Relaxed crystal structures

ZrGe2 (Cmcm), relaxed in PBE:
{"group": "Cmcm", "cell": {"a": 3.836, "b": 15.156, "c": 3.813}, "sites": [["Zr", "4c", 0, 0.1049, 0.25], ["Ge", "4c", 0, 0.4407, 0.25], ["Ge", "4c", 0, 0.7498, 0.25]]}

TiBeB (Cmcm), relaxed in PBE:
{"group": "Cmcm", "cell": {"a": 3.082, "b": 14.761, "c": 2.939}, "sites": [["Ti", "4c", 0, 0.0895, 0.25], ["B", "4c", 0, 0.4738, 0.25], ["Be", "4c", 0, 0.7469, 0.25]]}

TiBeB (Cmcm), relaxed in PBE:
{"group": "Cmcm", "cell": {"a": 3.285, "b": 12.731, "c": 2.978}, "sites": [["Ti", "4c", 0, 0.0899, 0.25], ["B", "4c", 0, 0.4604, 0.25], ["Be", "4c", 0, 0.2988, 0.25]]}

NbAlB (Cmcm), relaxed in PBE:
{"group": "Cmcm", "cell": {"a": 3.329, "b": 14.728, "c": 3.125}, "sites": [["Nb", "4c", 0, 0.0881, 0.25], ["B", "4c", 0, 0.4699, 0.25], ["Al", "4c", 0, 0.2999, 0.25]]}

NbWB (Cmcm), relaxed in PBE:
{"group": "Cmcm", "cell": {"a": 3.271, "b": 15, "c": 3.185}, "sites": [["Nb", "4c", 0, 0.0858, 0.25], ["B", "4c", 0, 0.4659, 0.25], ["W", "4c", 0, 0.2997, 0.25]]}

VWB (Cmcm), relaxed in PBE:
{"group": "Cmcm", "cell": {"a": 3.107, "b": 14.524, "c": 3.061}, "sites": [["V", "4c", 0, 0.0825, 0.25], ["B", "4c", 0, 0.4668, 0.25], ["W", "4c", 0, 0.3039, 0.25]]}

VCrB (Cmcm), relaxed in PBE:
{"group": "Cmcm", "cell": {"a": 2.978, "b": 13.654, "c": 2.939}, "sites": [["V", "4c", 0, 0.0891, 0.25], ["B", "4c", 0, 0.4639, 0.25], ["Cr", "4c", 0, 0.298, 0.25]]}

VReB (Cmcm), relaxed in PBE:
{"group": "Cmcm", "cell": {"a": 3.049, "b": 14.462, "c": 3.004}, "sites": [["V", "4c", 0, 0.0808, 0.25], ["B", "4c", 0, 0.4657, 0.25], ["Re", "4c", 0, 0.3056, 0.25]]}

VMnB (Cmcm), relaxed in PBE:
{"group": "Cmcm", "cell": {"a": 2.98, "b": 13.406, "c": 2.924}, "sites": [["V", "4c", 0, 0.0907, 0.25], ["B", "4c", 0, 0.4633, 0.25], ["Mn", "4c", 0, 0.2981, 0.25]]}

TaReB (Cmcm), relaxed in PBE:
{"group": "Cmcm", "cell": {"a": 3.24, "b": 14.779, "c": 3.148}, "sites": [["Ta", "4c", 0, 0.0862, 0.25], ["B", "4c", 0, 0.4649, 0.25], ["Re", "4c", 0, 0.3016, 0.25]]}
